Relaxed point defects in Be2N6Mg3Mo2 (P-3m1)

Each is one defect in a periodic cell, named by the atoms that it adds and removes. Nearby atoms may have rearranged, and its site needn't be the most stable one. Unless it was free, the lattice is the bulk crystal's, which may come from another functional.

One interstitial N atom (Be18Mg27Mo18N55, charge -3), loosely relaxed in r2SCAN:
118
Lattice="8.7523 0 0 4.3761 7.5797 0 0 0 15.586" pbc="T T T"
Be 1.467 0.847 0.664
Be 4.376 0.848 0.664
Be 7.297 0.842 0.662
Be 2.922 3.367 0.664
Be 5.833 3.368 0.663
Be 8.762 3.368 0.663
Be 4.378 5.899 0.662
Be 7.298 5.905 0.663
Be 10.216 5.899 0.661
N 2.915 1.682 1.102
N 5.832 1.683 1.106
N 8.751 1.682 1.107
N 4.375 4.207 1.106
N 7.292 4.208 1.104
N 10.209 4.208 1.107
N 5.834 6.735 1.107
N 8.75 6.735 1.107
N 11.666 6.734 1.098
Mg 0.011 0.007 2.544
Mg 5.825 0.005 2.546
Mg 7.297 2.532 2.539
Mg 2.917 5.044 2.545
Mg 5.842 5.052 2.538
Mg 8.748 5.05 2.544
Mg 2.92 0.018 2.587
Mg 1.475 2.52 2.586
Mg 4.363 2.518 2.589
N 4.372 0.85 3.831
N 7.295 0.842 3.773
N 1.473 0.852 3.833
N 2.921 3.366 3.829
N 5.858 3.381 3.816
N 8.747 3.38 3.818
N 4.377 5.9 3.771
N 7.302 5.886 3.816
N 10.205 5.895 3.793
Mo 5.885 1.669 5.096
Mo 8.699 1.661 5.094
Mo 7.299 4.215 5.113
Mo 4.391 4.264 5.092
Mo 10.216 4.251 5.107
Mo 5.791 6.701 5.092
Mo 8.786 6.723 5.108
Mo 11.667 6.738 5.101
Mo 2.891 1.676 5.364
N 1.195 0.686 6.297
N 4.636 0.721 6.319
N 2.947 3.667 6.306
N 7.295 0.83 6.433
N 5.844 3.375 6.427
N 8.756 3.376 6.431
N 4.368 5.903 6.429
N 7.301 5.896 6.429
N 10.216 5.899 6.425
N 2.871 1.683 7.213
Mg 7.287 2.52 7.729
Mg 5.829 5.054 7.728
Mg 8.753 5.058 7.733
Mg 4.46 2.57 7.777
Mg 10.088 2.593 7.819
Mg 11.673 5.075 7.77
Mg 7.295 7.465 7.804
Mg 10.234 7.569 7.771
Mg 13.11 7.568 7.768
N 7.292 4.208 9.145
N 5.833 1.682 9.152
N 8.747 1.68 9.158
N 4.374 4.207 9.151
N 10.21 4.212 9.157
N 5.833 6.735 9.156
N 8.753 6.735 9.156
N 11.669 6.734 9.156
N 2.92 1.679 9.424
Mo 7.293 0.835 10.447
Mo 5.835 3.368 10.44
Mo 8.75 3.371 10.446
Mo 4.374 5.895 10.445
Mo 7.296 5.891 10.445
Mo 10.212 5.895 10.444
Mo 1.466 0.844 10.501
Mo 4.371 0.848 10.5
Mo 2.922 3.357 10.498
N 8.74 1.684 11.75
N 7.292 4.208 11.733
N 5.831 6.724 11.75
N 11.67 6.734 11.738
N 2.917 1.682 11.84
N 5.846 1.686 11.751
N 4.385 4.216 11.75
N 10.203 4.215 11.751
N 8.754 6.725 11.751
Mg 0.002 0 13.063
Mg 5.84 0.001 13.061
Mg 4.385 2.531 13.079
Mg 7.296 2.528 13.061
Mg 10.209 2.531 13.08
Mg 2.921 5.055 13.061
Mg 5.838 5.054 13.061
Mg 8.755 5.054 13.061
Mg 7.297 7.574 13.08
N 7.299 0.845 14.449
N 5.841 3.373 14.45
N 4.381 5.899 14.449
N 10.216 5.899 14.448
N 1.46 0.844 14.456
N 4.386 0.844 14.457
N 2.923 3.377 14.457
N 8.757 3.373 14.45
N 7.299 5.898 14.45
Be 2.917 1.683 14.939
Be 5.835 1.679 14.94
Be 8.751 1.679 14.941
Be 4.373 4.212 14.94
Be 7.293 4.209 14.941
Be 10.213 4.212 14.941
Be 5.831 6.736 14.941
Be 8.755 6.737 14.94
Be 11.669 6.735 14.937

One interstitial N atom (Be18Mg27Mo18N55, charge -2, atomic moments summing to 0.8 μB), loosely relaxed in r2SCAN:
118
Lattice="8.7523 0 0 4.3761 7.5797 0 0 0 15.586" pbc="T T T"
Be 1.466 0.847 0.66
Be 4.376 0.847 0.659
Be 7.296 0.844 0.657
Be 2.921 3.367 0.659
Be 5.833 3.368 0.658
Be 8.761 3.369 0.658
Be 4.379 5.898 0.657
Be 7.297 5.904 0.658
Be 10.214 5.898 0.657
N 2.915 1.681 1.112
N 5.831 1.682 1.113
N 8.75 1.682 1.113
N 4.374 4.207 1.113
N 7.291 4.208 1.11
N 10.208 4.207 1.113
N 5.833 6.735 1.113
N 8.749 6.735 1.113
N 11.666 6.734 1.107
Mg 0.005 0.003 2.528
Mg 5.828 0.002 2.529
Mg 7.294 2.533 2.529
Mg 2.916 5.047 2.529
Mg 8.746 5.049 2.533
Mg 5.842 5.05 2.529
Mg 2.919 0.011 2.566
Mg 1.469 2.522 2.566
Mg 4.366 2.521 2.567
N 1.465 0.847 3.841
N 4.378 0.846 3.841
N 7.295 0.843 3.784
N 2.921 3.371 3.839
N 5.851 3.378 3.822
N 8.748 3.377 3.823
N 4.379 5.896 3.785
N 7.299 5.89 3.823
N 10.206 5.894 3.794
Mo 5.878 1.664 5.095
Mo 8.707 1.66 5.094
Mo 7.295 4.212 5.117
Mo 10.215 4.25 5.104
Mo 4.38 4.256 5.095
Mo 5.792 6.712 5.095
Mo 8.789 6.722 5.105
Mo 11.667 6.735 5.104
Mo 2.9 1.672 5.331
N 1.206 0.698 6.294
N 4.636 0.714 6.304
N 2.935 3.661 6.301
N 7.296 0.834 6.421
N 5.839 3.372 6.429
N 8.758 3.373 6.429
N 4.371 5.902 6.42
N 7.299 5.901 6.428
N 10.214 5.898 6.422
N 2.903 1.685 7.208
Mg 7.292 2.523 7.742
Mg 5.832 5.054 7.743
Mg 8.753 5.055 7.747
Mg 4.47 2.578 7.812
Mg 10.107 2.584 7.828
Mg 11.672 5.073 7.783
Mg 7.294 7.47 7.825
Mg 10.231 7.57 7.782
Mg 13.113 7.57 7.779
N 7.292 4.209 9.145
N 5.836 1.681 9.154
N 8.748 1.681 9.155
N 4.374 4.211 9.153
N 10.212 4.211 9.155
N 5.832 6.735 9.154
N 8.753 6.737 9.155
N 11.668 6.735 9.152
N 2.916 1.68 9.415
Mo 7.296 0.837 10.445
Mo 5.836 3.37 10.441
Mo 8.751 3.374 10.444
Mo 4.376 5.898 10.445
Mo 7.296 5.891 10.444
Mo 10.207 5.894 10.444
Mo 1.462 0.843 10.499
Mo 4.372 0.849 10.499
Mo 2.922 3.359 10.499
N 5.847 1.686 11.747
N 8.739 1.686 11.747
N 4.384 4.219 11.747
N 7.291 4.209 11.731
N 10.203 4.216 11.748
N 5.831 6.724 11.748
N 8.753 6.726 11.749
N 11.668 6.735 11.734
N 2.915 1.682 11.833
Mg 0.001 0.001 13.064
Mg 5.839 0.001 13.063
Mg 4.385 2.532 13.079
Mg 7.296 2.529 13.063
Mg 10.208 2.532 13.081
Mg 2.92 5.056 13.063
Mg 5.838 5.054 13.063
Mg 8.754 5.054 13.063
Mg 7.297 7.575 13.081
N 1.46 0.844 14.46
N 4.385 0.844 14.46
N 7.298 0.845 14.453
N 2.922 3.376 14.46
N 5.84 3.373 14.453
N 8.757 3.373 14.454
N 4.38 5.899 14.453
N 7.298 5.898 14.454
N 10.216 5.899 14.453
Be 2.916 1.683 14.938
Be 5.834 1.68 14.939
Be 8.75 1.68 14.939
Be 4.373 4.212 14.939
Be 7.292 4.209 14.939
Be 10.212 4.211 14.939
Be 5.831 6.737 14.939
Be 8.754 6.737 14.939
Be 11.668 6.735 14.936

One interstitial Mg atom (Be18Mg28Mo18N54, charge +2), loosely relaxed in r2SCAN:
118
Lattice="8.7523 0 0 4.3761 7.5797 0 0 0 15.586" pbc="T T T"
Mg 13.127 7.579 0.041
Be 4.378 0.844 0.712
Be 2.918 3.371 0.712
Be 5.838 3.372 0.713
Be 8.754 3.419 0.738
Be 7.335 5.874 0.739
Be 10.176 5.876 0.739
Be 1.641 0.954 0.764
Be 7.116 0.971 0.768
Be 4.394 5.678 0.77
N 2.957 1.707 1.197
N 5.785 1.709 1.196
N 8.745 1.694 1.155
N 4.373 4.154 1.196
N 7.289 4.207 1.179
N 10.207 4.208 1.179
N 5.839 6.724 1.155
N 8.749 6.735 1.179
N 11.659 6.729 1.154
Mg 4.374 2.525 2.62
Mg 10.214 2.549 2.641
Mg 7.287 2.551 2.644
Mg 5.852 5.036 2.644
Mg 11.651 5.037 2.638
Mg 8.752 5.054 2.633
Mg 7.314 7.572 2.639
Mg 10.189 7.573 2.636
Mg 13.126 7.578 2.69
N 1.467 0.847 3.919
N 4.38 0.845 3.93
N 7.29 0.848 3.92
N 2.92 3.37 3.931
N 5.836 3.37 3.931
N 8.754 3.374 3.926
N 4.377 5.891 3.92
N 7.297 5.898 3.926
N 10.211 5.898 3.924
Mo 2.921 1.682 5.219
Mo 5.835 1.684 5.22
Mo 8.752 1.687 5.216
Mo 4.378 4.208 5.22
Mo 7.295 4.214 5.223
Mo 10.209 4.214 5.221
Mo 5.835 6.735 5.219
Mo 8.751 6.736 5.222
Mo 11.663 6.737 5.219
N 1.461 0.844 6.495
N 4.38 0.844 6.499
N 7.298 0.845 6.496
N 2.919 3.371 6.498
N 5.839 3.371 6.499
N 8.755 3.37 6.499
N 4.376 5.898 6.495
N 7.295 5.899 6.5
N 10.213 5.898 6.5
Mg 0 -0.001 7.831
Mg 2.918 0.001 7.831
Mg 5.836 0.001 7.831
Mg 1.459 2.526 7.83
Mg 4.377 2.527 7.83
Mg 7.294 2.527 7.832
Mg 2.917 5.053 7.832
Mg 5.834 5.054 7.831
Mg 8.751 5.053 7.832
N 2.914 1.684 9.163
N 5.834 1.682 9.164
N 8.751 1.682 9.165
N 4.374 4.209 9.165
N 7.291 4.211 9.163
N 10.207 4.208 9.163
N 5.832 6.737 9.167
N 8.751 6.735 9.164
N 11.667 6.737 9.167
Mo 1.462 0.845 10.445
Mo 4.374 0.843 10.44
Mo 7.295 0.845 10.445
Mo 2.916 3.37 10.441
Mo 5.837 3.369 10.44
Mo 8.75 3.368 10.444
Mo 4.374 5.896 10.444
Mo 7.295 5.897 10.444
Mo 10.212 5.892 10.444
N 2.916 1.684 11.738
N 5.831 1.683 11.737
N 8.751 1.69 11.745
N 4.374 4.207 11.736
N 7.293 4.211 11.733
N 10.206 4.209 11.734
N 5.838 6.733 11.744
N 8.751 6.735 11.733
N 11.661 6.734 11.745
Mg 0.002 0.002 12.975
Mg 2.94 0.008 13.026
Mg 5.814 0.008 13.025
Mg 1.477 2.543 13.026
Mg 4.376 2.527 13.03
Mg 7.276 2.544 13.021
Mg 2.914 5.032 13.023
Mg 5.84 5.031 13.021
Mg 8.753 5.055 13.045
N 4.379 0.846 14.483
N 1.468 0.85 14.512
N 7.289 0.855 14.51
N 2.92 3.372 14.483
N 5.839 3.373 14.483
N 8.756 3.424 14.466
N 4.382 5.887 14.51
N 7.342 5.873 14.466
N 10.17 5.873 14.465
Be 2.953 1.705 14.924
Be 5.791 1.706 14.924
Be 8.741 1.9 14.891
Be 4.373 4.161 14.924
Be 6.014 6.619 14.893
Be 11.486 6.628 14.898
Be 7.288 4.208 14.951
Be 10.21 4.209 14.952
Be 8.75 6.737 14.952

One interstitial Be atom (Be19Mg27Mo18N54, charge +2), loosely relaxed in r2SCAN:
118
Lattice="8.7523 0 0 4.3761 7.5797 0 0 0 15.586" pbc="T T T"
Be 8.736 0.007 0.01
Be 4.378 0.839 0.67
Be 1.576 0.909 0.705
Be 7.173 0.919 0.711
Be 2.915 3.372 0.67
Be 5.842 3.374 0.671
Be 8.755 3.408 0.664
Be 4.389 5.757 0.706
Be 7.326 5.881 0.666
Be 10.187 5.883 0.665
N 8.749 1.624 1.086
N 2.935 1.693 1.143
N 5.808 1.694 1.143
N 4.373 4.182 1.142
N 7.29 4.206 1.135
N 10.209 4.208 1.134
N 8.75 6.735 1.135
N 5.788 6.758 1.09
N 11.713 6.762 1.088
Mg 2.935 0 2.589
Mg 5.816 0 2.589
Mg 1.469 2.539 2.588
Mg 4.375 2.525 2.572
Mg 7.283 2.542 2.591
Mg 2.91 5.036 2.587
Mg 5.843 5.036 2.591
Mg 8.752 5.052 2.575
Mg 4.375 7.576 2.616
N 1.466 0.845 3.873
N 4.38 0.845 3.885
N 7.293 0.846 3.872
N 2.921 3.369 3.883
N 5.837 3.369 3.884
N 8.756 3.366 3.872
N 4.377 5.892 3.875
N 7.293 5.899 3.874
N 10.218 5.898 3.871
Mo 2.921 1.685 5.173
Mo 5.834 1.686 5.175
Mo 8.753 1.682 5.17
Mo 4.376 4.204 5.173
Mo 7.299 4.211 5.171
Mo 10.208 4.214 5.172
Mo 5.833 6.736 5.172
Mo 8.754 6.732 5.171
Mo 11.666 6.739 5.171
N 4.377 5.896 6.45
N 1.463 0.844 6.451
N 4.38 0.841 6.453
N 7.297 0.844 6.452
N 2.918 3.371 6.454
N 5.84 3.373 6.454
N 8.756 3.369 6.451
N 7.295 5.898 6.451
N 10.215 5.898 6.453
Mg 2.919 0 7.792
Mg 5.837 0.001 7.792
Mg 1.46 2.525 7.792
Mg 4.378 2.526 7.792
Mg 7.295 2.526 7.792
Mg 2.918 5.052 7.792
Mg 5.834 5.055 7.792
Mg 8.753 5.053 7.789
Mg 4.377 7.579 7.791
N 2.917 1.683 9.132
N 5.835 1.683 9.133
N 8.751 1.681 9.13
N 4.374 4.208 9.134
N 7.292 4.209 9.128
N 10.208 4.208 9.128
N 5.834 6.738 9.132
N 8.753 6.736 9.13
N 11.668 6.735 9.131
Mo 1.46 0.846 10.413
Mo 4.378 0.843 10.413
Mo 7.298 0.841 10.412
Mo 2.914 3.371 10.413
Mo 5.839 3.371 10.412
Mo 8.752 3.368 10.408
Mo 4.378 5.898 10.412
Mo 7.296 5.894 10.408
Mo 10.214 5.891 10.411
N 2.915 1.682 11.711
N 5.838 1.681 11.711
N 8.751 1.687 11.713
N 4.375 4.212 11.71
N 7.297 4.212 11.702
N 10.205 4.21 11.703
N 5.838 6.734 11.711
N 8.752 6.732 11.7
N 11.666 6.734 11.713
Mg 0.005 0.002 12.972
Mg 2.938 0 12.997
Mg 5.819 0 12.996
Mg 1.47 2.543 12.996
Mg 4.379 2.527 13.009
Mg 7.288 2.545 12.995
Mg 2.909 5.038 12.994
Mg 5.847 5.04 12.995
Mg 8.754 5.055 13.015
N 4.381 0.845 14.45
N 2.921 3.372 14.449
N 5.841 3.372 14.45
N 8.757 3.398 14.443
N 7.319 5.888 14.443
N 10.194 5.886 14.442
N 1.422 0.822 14.493
N 7.347 0.818 14.499
N 4.38 5.95 14.496
Be 2.942 1.697 14.918
Be 5.803 1.7 14.918
Be 8.75 1.823 14.874
Be 4.374 4.172 14.918
Be 7.287 4.207 14.914
Be 10.215 4.207 14.913
Be 5.948 6.669 14.878
Be 8.751 6.741 14.914
Be 11.556 6.663 14.875

One interstitial Mo atom (Be18Mg27Mo19N54, charge +4), loosely relaxed in r2SCAN:
118
Lattice="8.7523 0 0 4.3761 7.5797 0 0 0 15.586" pbc="T T T"
Mg 13.12 7.574 0.04
Be 4.374 0.845 0.699
Be 2.918 3.365 0.698
Be 5.831 3.365 0.695
Be 8.754 3.419 0.723
Be 7.348 5.865 0.721
Be 10.148 5.859 0.715
Be 1.653 0.954 0.757
Be 7.09 0.956 0.756
Be 4.373 5.661 0.753
N 2.954 1.703 1.209
N 5.784 1.705 1.207
N 8.739 1.657 1.226
N 4.37 4.153 1.203
N 7.288 4.202 1.184
N 10.202 4.198 1.185
N 5.818 6.727 1.201
N 8.742 6.733 1.187
N 11.652 6.723 1.168
Mg 4.373 2.523 2.605
Mg 7.274 2.587 2.622
Mg 10.225 2.57 2.629
Mg 5.881 5.003 2.616
Mg 11.63 5.012 2.611
Mg 8.753 5.053 2.626
Mg 7.335 7.57 2.626
Mg 10.163 7.568 2.614
Mo 13.105 7.552 2.72
N 1.491 0.869 3.947
N 4.383 0.853 3.941
N 7.288 0.873 3.922
N 2.928 3.373 3.94
N 5.836 3.372 3.942
N 8.759 3.374 3.935
N 4.392 5.877 3.91
N 7.3 5.902 3.935
N 10.219 5.902 3.934
Mo 2.922 1.694 5.217
Mo 5.841 1.697 5.214
Mo 8.761 1.701 5.23
Mo 4.384 4.215 5.212
Mo 7.302 4.217 5.226
Mo 10.213 4.221 5.22
Mo 5.847 6.749 5.22
Mo 8.76 6.738 5.218
Mo 11.677 6.748 5.207
N 1.472 0.856 6.506
N 4.391 0.855 6.487
N 7.304 0.853 6.499
N 2.934 3.382 6.489
N 5.83 3.372 6.493
N 8.759 3.373 6.497
N 4.388 5.91 6.494
N 7.296 5.905 6.491
N 10.219 5.904 6.486
Mg 0.004 0.005 7.859
Mg 2.922 0.006 7.857
Mg 5.84 0.004 7.856
Mg 1.464 2.532 7.859
Mg 4.379 2.531 7.857
Mg 7.295 2.53 7.856
Mg 2.924 5.061 7.854
Mg 5.835 5.059 7.855
Mg 8.755 5.058 7.856
N 2.918 1.685 9.166
N 5.834 1.686 9.166
N 8.75 1.687 9.17
N 4.375 4.212 9.165
N 7.293 4.212 9.163
N 10.211 4.214 9.163
N 5.836 6.738 9.169
N 8.751 6.738 9.164
N 11.669 6.737 9.169
Mo 1.458 0.845 10.45
Mo 4.378 0.845 10.446
Mo 7.293 0.843 10.45
Mo 2.919 3.37 10.445
Mo 5.834 3.372 10.445
Mo 8.755 3.374 10.449
Mo 4.379 5.896 10.449
Mo 7.295 5.895 10.449
Mo 10.209 5.897 10.449
N 2.915 1.682 11.737
N 5.831 1.683 11.736
N 8.749 1.692 11.749
N 4.373 4.207 11.736
N 7.295 4.212 11.734
N 10.206 4.212 11.734
N 5.841 6.733 11.748
N 8.749 6.732 11.735
N 11.66 6.731 11.747
Mg 4.374 7.576 12.948
Mg 2.944 0.008 13.009
Mg 5.807 0.008 13.007
Mg 1.483 2.548 13.003
Mg 4.373 2.525 13.014
Mg 7.265 2.548 12.998
Mg 2.911 5.023 13.005
Mg 5.838 5.021 13.001
Mg 8.752 5.053 13.038
N 1.456 0.846 14.536
N 4.375 0.844 14.486
N 7.291 0.852 14.522
N 2.917 3.367 14.485
N 5.835 3.369 14.485
N 8.752 3.411 14.489
N 4.379 5.887 14.518
N 7.332 5.872 14.488
N 10.167 5.87 14.483
Be 8.734 1.875 14.822
Be 5.993 6.614 14.849
Be 2.953 1.704 14.911
Be 5.784 1.706 14.906
Be 4.37 4.151 14.908
Be 7.28 4.2 14.94
Be 10.213 4.198 14.941
Be 11.492 6.624 14.856
Be 8.745 6.744 14.941

One interstitial Mo atom (Be18Mg27Mo19N54, charge +2), loosely relaxed in r2SCAN:
118
Lattice="8.7523 0 0 4.3761 7.5797 0 0 0 15.586" pbc="T T T"
Be 4.378 0.838 0.667
Be 8.755 3.349 0.676
Be 2.914 3.371 0.669
Be 5.843 3.37 0.67
Be 7.282 5.905 0.676
Be 10.236 5.909 0.678
Be 1.56 0.902 1.061
Be 7.19 0.904 1.085
N 2.934 1.691 1.146
N 5.808 1.692 1.147
N 4.372 4.178 1.146
N 7.286 4.202 1.144
N 10.21 4.202 1.142
Be 4.377 5.772 1.065
N 8.748 6.735 1.142
N 8.743 1.664 1.374
N 5.817 6.734 1.357
N 11.672 6.736 1.362
Mg 8.751 5.049 2.548
Mg 4.374 2.523 2.572
Mg 7.292 2.592 2.669
Mg 10.21 2.587 2.665
Mg 5.888 5.017 2.664
Mg 11.611 5.015 2.663
Mg 7.348 7.545 2.661
Mg 10.148 7.543 2.665
Mg 4.372 7.572 2.823
N 1.485 0.854 3.937
N 4.376 0.851 3.919
N 7.268 0.857 3.94
N 2.927 3.363 3.918
N 5.828 3.365 3.918
N 8.754 3.388 3.926
N 4.376 5.864 3.94
N 7.311 5.885 3.924
N 10.195 5.885 3.924
Mo 2.918 1.683 5.212
Mo 5.831 1.686 5.21
Mo 8.754 1.689 5.217
Mo 4.378 4.205 5.211
Mo 7.299 4.213 5.211
Mo 10.208 4.213 5.209
Mo 5.84 6.729 5.217
Mo 8.751 6.729 5.209
Mo 11.66 6.731 5.217
N 1.463 0.842 6.485
N 4.378 0.841 6.479
N 7.293 0.844 6.484
N 2.919 3.37 6.48
N 5.838 3.37 6.481
N 8.755 3.372 6.483
N 4.376 5.892 6.485
N 7.298 5.895 6.485
N 10.208 5.894 6.485
Mg 2.918 0 7.793
Mg 1.459 2.525 7.791
Mg 4.377 2.525 7.787
Mg 7.294 2.527 7.792
Mg 2.916 5.052 7.793
Mg 5.834 5.052 7.793
Mg 8.752 5.052 7.796
Mg 4.376 7.578 7.792
Mg 10.211 7.578 7.792
N 2.921 1.686 9.1
N 5.832 1.684 9.1
N 8.752 1.684 9.098
N 4.374 4.204 9.101
N 7.292 4.209 9.104
N 10.209 4.206 9.103
N 5.836 6.734 9.101
N 8.752 6.735 9.105
N 11.666 6.734 9.1
Mo 1.467 0.849 10.366
Mo 4.377 0.847 10.372
Mo 7.29 0.846 10.365
Mo 2.919 3.37 10.377
Mo 5.832 3.366 10.371
Mo 8.752 3.369 10.372
Mo 4.375 5.887 10.366
Mo 7.298 5.894 10.374
Mo 10.213 5.89 10.37
N 8.753 1.713 11.646
N 5.86 6.721 11.643
N 11.645 6.722 11.647
N 2.935 1.692 11.659
N 5.817 1.692 11.658
N 4.377 4.189 11.66
N 7.301 4.214 11.666
N 10.2 4.214 11.669
N 8.754 6.726 11.666
Mg 0.007 0.002 12.763
Mg 2.977 0.031 12.922
Mg 5.782 0.032 12.92
Mg 1.522 2.562 12.919
Mg 7.237 2.562 12.915
Mg 2.92 4.989 12.921
Mg 5.838 4.991 12.92
Mg 4.379 2.526 13.036
Mg 8.754 5.055 13.013
N 1.456 0.844 14.225
N 7.313 0.844 14.211
N 4.385 5.912 14.224
N 4.382 0.841 14.443
N 2.92 3.374 14.442
N 5.844 3.374 14.44
N 8.758 3.398 14.437
N 7.321 5.885 14.439
N 10.195 5.886 14.438
Be 8.75 1.805 14.499
Be 5.939 6.673 14.524
Be 11.569 6.677 14.519
Be 2.894 1.668 14.907
Be 5.853 1.668 14.907
Be 4.374 4.223 14.909
Be 7.288 4.204 14.913
Be 10.214 4.206 14.916
Be 8.753 6.74 14.916
Mo 8.747 0.006 15.582

One interstitial Mo atom (Be18Mg27Mo19N54, charge +3, atomic moments summing to 2.7 μB), loosely relaxed in r2SCAN:
118
Lattice="8.7523 0 0 4.3761 7.5797 0 0 0 15.586" pbc="T T T"
Be 4.378 0.846 0.705
Be 1.652 0.96 0.743
Be 7.104 0.971 0.745
Be 2.92 3.371 0.706
Be 5.837 3.371 0.706
Be 8.755 3.437 0.726
Be 4.388 5.668 0.746
Be 7.353 5.865 0.726
Be 10.16 5.867 0.726
N 8.747 1.696 1.142
N 5.842 6.726 1.14
N 11.659 6.73 1.141
N 2.956 1.707 1.203
N 5.788 1.707 1.202
N 4.373 4.158 1.202
N 7.29 4.208 1.183
N 10.209 4.209 1.183
N 8.75 6.736 1.183
Mg 4.374 2.525 2.618
Mg 7.279 2.567 2.64
Mg 10.223 2.566 2.638
Mg 5.862 5.021 2.64
Mg 11.641 5.021 2.636
Mg 8.752 5.054 2.642
Mg 7.333 7.572 2.636
Mg 10.169 7.572 2.635
Mo 13.126 7.578 2.623
N 1.465 0.847 3.94
N 7.291 0.845 3.941
N 4.378 0.85 3.941
N 2.924 3.368 3.94
N 5.831 3.368 3.94
N 8.754 3.368 3.933
N 4.378 5.892 3.942
N 7.292 5.899 3.933
N 10.217 5.9 3.933
Mo 2.919 1.685 5.223
Mo 5.833 1.687 5.223
Mo 8.751 1.692 5.236
Mo 4.376 4.207 5.223
Mo 7.293 4.21 5.225
Mo 10.212 4.211 5.225
Mo 5.841 6.734 5.237
Mo 8.752 6.739 5.225
Mo 11.663 6.733 5.239
N 1.464 0.846 6.51
N 4.378 0.849 6.503
N 7.292 0.846 6.511
N 2.924 3.368 6.503
N 5.83 3.367 6.503
N 8.754 3.37 6.505
N 4.378 5.894 6.512
N 7.294 5.897 6.505
N 10.212 5.897 6.506
Mg 0 0 7.85
Mg 2.918 0.001 7.847
Mg 5.833 0.001 7.848
Mg 1.459 2.527 7.848
Mg 4.375 2.526 7.848
Mg 7.292 2.527 7.847
Mg 2.917 5.052 7.848
Mg 5.834 5.052 7.848
Mg 8.752 5.053 7.845
N 2.915 1.682 9.168
N 5.832 1.683 9.168
N 8.749 1.683 9.171
N 4.374 4.209 9.167
N 7.292 4.209 9.166
N 10.208 4.21 9.167
N 5.833 6.736 9.17
N 8.749 6.735 9.167
N 11.668 6.735 9.17
Mo 1.46 0.844 10.45
Mo 4.377 0.842 10.447
Mo 7.29 0.843 10.45
Mo 2.917 3.369 10.447
Mo 5.834 3.37 10.446
Mo 8.752 3.37 10.449
Mo 4.376 5.893 10.45
Mo 7.293 5.895 10.45
Mo 10.21 5.897 10.45
N 2.917 1.683 11.737
N 5.83 1.684 11.738
N 8.75 1.692 11.745
N 4.374 4.207 11.738
N 7.294 4.211 11.735
N 10.206 4.212 11.735
N 5.841 6.732 11.746
N 8.75 6.733 11.736
N 11.661 6.732 11.747
Mg 0.002 0.002 12.946
Mg 2.943 0.01 13.012
Mg 5.811 0.01 13.011
Mg 1.48 2.545 13.01
Mg 4.376 2.527 13.017
Mg 7.272 2.546 13.006
Mg 2.914 5.028 13.009
Mg 5.84 5.026 13.006
Mg 8.754 5.055 13.039
N 4.379 0.847 14.483
N 1.472 0.854 14.504
N 7.287 0.857 14.503
N 2.921 3.372 14.483
N 5.839 3.373 14.484
N 8.756 3.427 14.475
N 4.383 5.884 14.503
N 7.344 5.872 14.475
N 10.169 5.873 14.475
Be 2.958 1.708 14.909
Be 5.786 1.71 14.909
Be 8.741 1.902 14.859
Be 4.374 4.155 14.909
Be 7.285 4.206 14.942
Be 10.216 4.206 14.943
Be 6.015 6.616 14.864
Be 11.486 6.627 14.868
Be 8.75 6.744 14.944
Mg 0.001 0.002 15.574
